Relaxed surfaces of ZnGeGa2P4 (I-42m)

Miller indices refer to the conventional cell with roughly a = 5.5 Å, c = 10.8 Å. A slab's termination, or an adsorbate's site, needn't be the most stable one. Unless it was free, the lattice is the bulk crystal's, which may come from another functional.

A (110) slab (6 Ga, 3 Ge, 12 P and 3 Zn atoms), relaxed in r2SCAN with the first 8 atoms held:
24
Lattice="6.6395 0 0 -2.1666 6.2761 0 0 0 23.5912" pbc="T T F"
Ge 0 0 10.823
P 0.015 2.334 10.823
Zn 2.236 3.138 10.823
P 2.272 5.5 10.823
P -1.074 5.497 12.733
Ga 3.32 0 12.75
P 3.329 2.359 12.768
Ga -1.083 3.138 12.75
P -0.062 2.47 6.795
P 2.118 5.529 6.795
Zn 6.342 0.212 7.37
Ge 1.923 3.361 7.397
Ga -1.058 3.135 8.846
Ga 1.164 6.253 8.846
P 3.357 2.34 8.856
P -1.063 5.489 8.928
P 0.042 2.325 14.676
Ge 2.227 3.145 14.698
P 2.289 5.478 14.676
Zn -2.094 6.225 14.798
Ga 2.966 0.136 16.195
Ga 5.313 3.428 16.195
P 3.226 2.433 16.676
P -1.18 5.573 16.939

A (102) slab (12 Ga, 6 Ge, 24 P and 6 Zn atoms), relaxed in r2SCAN:
48
Lattice="5.4496 0 0 0 15.3535 0 0 0 23.5666" pbc="T T F"
P 3.984 1.954 6.71
P 4.095 5.797 6.726
P 3.977 13.389 6.844
P 4.07 9.538 6.857
Zn 5.142 0.03 7.328
Ga 5.135 3.803 7.377
Ge 5.167 7.624 7.451
Ga 5.177 11.521 7.458
Ga 2.866 1.885 8.768
Zn 2.823 5.725 8.812
Ge 2.819 13.443 8.844
P 1.455 3.809 8.912
P 1.446 7.64 8.939
Ga 2.774 9.583 8.874
P 1.456 15.333 8.872
P 1.473 11.523 8.954
P 4.169 1.904 10.783
Ge 0.097 3.791 10.833
P 4.188 5.7 10.778
P 4.148 9.558 10.815
P 4.14 13.416 10.797
Ga 0.094 15.325 10.819
Ga 0.072 7.642 10.897
Zn 0.069 11.496 10.878
Zn 2.793 1.862 12.688
Ga 2.797 5.717 12.67
Ge 2.822 9.568 12.733
Ga 2.819 13.388 12.747
P 1.424 3.801 12.752
P 1.463 7.659 12.789
P 1.444 11.455 12.783
P 1.415 15.296 12.769
P 4.198 1.835 14.613
P 4.171 5.719 14.627
Ga 0.049 3.776 14.693
P 4.18 9.55 14.654
P 4.181 13.379 14.695
Ge 0.094 15.269 14.722
Zn 0.099 7.634 14.755
Ga 0.141 11.474 14.799
Ga 2.452 1.838 16.109
Ge 2.442 5.735 16.116
Ga 2.41 9.556 16.189
Zn 2.417 13.329 16.239
P 1.345 3.821 16.71
P 1.252 15.323 16.722
P 1.37 7.561 16.841
P 1.259 11.405 16.857

A (103) slab (16 Ga, 8 Ge, 32 P and 8 Zn atoms), relaxed in r2SCAN:
64
Lattice="5.4496 0 0 0 19.6015 0 0 0 25.9657" pbc="T T F"
P 4.097 4.862 7.137
Ge 4.834 2.668 7.42
P 2.156 13.905 7.79
P 3.824 8.683 7.902
P 1.37 18.103 7.924
Ga 5.088 6.729 8.097
Ga 2.622 16.152 8.326
Zn 2.529 0.41 8.64
P 1.401 2.532 8.632
Zn 4.922 10.542 8.739
P 3.827 12.736 8.882
Ga 2.707 4.474 9.018
Ga 0.255 14.128 9.36
P 1.396 6.399 9.544
P 4.403 16.071 9.768
Ge 2.67 8.339 9.882
Ge 0.2 17.998 9.935
P 4.23 0.249 10.256
P 1.299 10.231 10.312
Ga 0.067 2.206 10.6
P 4.093 4.094 10.931
Ga 2.758 12.055 10.88
Zn 5.408 6.004 11.394
P 1.408 13.873 11.371
Zn 2.877 15.73 11.601
P 4.025 7.907 11.787
P 1.503 17.642 11.86
Ga 2.883 19.515 12.193
Ga 0.005 9.729 12.252
P 1.468 1.814 12.456
P 4.115 11.603 12.737
Ge 2.753 3.72 12.793
P 1.39 5.584 13.228
Ge 0.029 13.467 13.173
P 4.193 15.373 13.51
Ga 2.73 7.458 13.714
Ga 0.158 17.273 13.772
P 4.228 19.146 14.106
P 1.3 9.28 14.179
Zn 0.152 1.457 14.365
P 4.132 3.314 14.595
Zn 2.684 11.183 14.572
P 1.369 13.093 15.035
Ga 0.033 5.132 15.086
Ga 2.791 14.981 15.366
P 4.024 6.956 15.654
P 1.505 16.938 15.71
Ge 2.925 18.79 16.03
Ge 5.394 8.848 16.084
P 1.678 1.116 16.197
P 4.121 10.788 16.422
Ga 2.98 3.059 16.606
Ga 5.432 12.713 16.948
P 1.102 4.45 17.084
Zn 2.197 6.645 17.227
P 4.126 14.655 17.334
Zn 5.254 16.777 17.326
Ga 5.347 1.035 17.64
Ga 2.363 10.458 17.868
P 4.094 18.685 18.042
P 1.1 8.504 18.064
P 4.881 3.282 18.175
Ge 2.109 14.519 18.545
P 1.372 12.325 18.829

A (211) slab (10 Ga, 5 Ge, 20 P and 5 Zn atoms), relaxed in r2SCAN with the first 14 atoms held:
40
Lattice="6.6395 0 0 -0.0698 10.1722 0 0 0 25.5119" pbc="T T F"
P 2.182 2.189 10.841
Ga 3.25 7.983 11.131
P 1.023 8.71 11.409
Ge 2.167 4.349 11.725
P -0.034 5.066 12.019
Ga 1.083 0.715 12.319
P 5.496 1.429 12.631
Zn 6.57 7.253 12.914
P 4.348 7.997 13.218
Ga 5.486 3.619 13.508
P 3.26 4.346 13.787
Ge 4.333 10.157 14.102
P 2.202 0.703 14.396
Ga 3.25 6.523 14.697
P 2.094 3.607 7.126
Ge 3.88 2.391 7.632
P 0.909 10.135 7.699
Ga 3.228 0.017 8.041
P 6.472 6.595 8.224
Zn 1.88 5.536 8.425
Ga 1.031 2.128 8.691
P 5.522 2.992 9.075
Ge 0.061 8.631 9.28
P 4.489 9.387 9.705
Ga 5.556 5.217 9.883
P 3.287 5.801 10.259
Zn 4.42 1.454 10.57
P 1.04 7.271 14.885
Zn 2.243 2.857 15.393
P 0.015 3.677 15.623
Ga 1.052 9.347 15.982
P 5.463 0.06 16.207
Ge 0.064 5.893 16.436
Ga 5.083 2.364 16.72
P 4.516 6.574 16.728
Zn 3.906 8.758 17.28
P 3.088 2.822 17.677
Ga 3.046 5.108 17.714
P 1.784 8.68 18.158
P 1.262 6.487 18.391
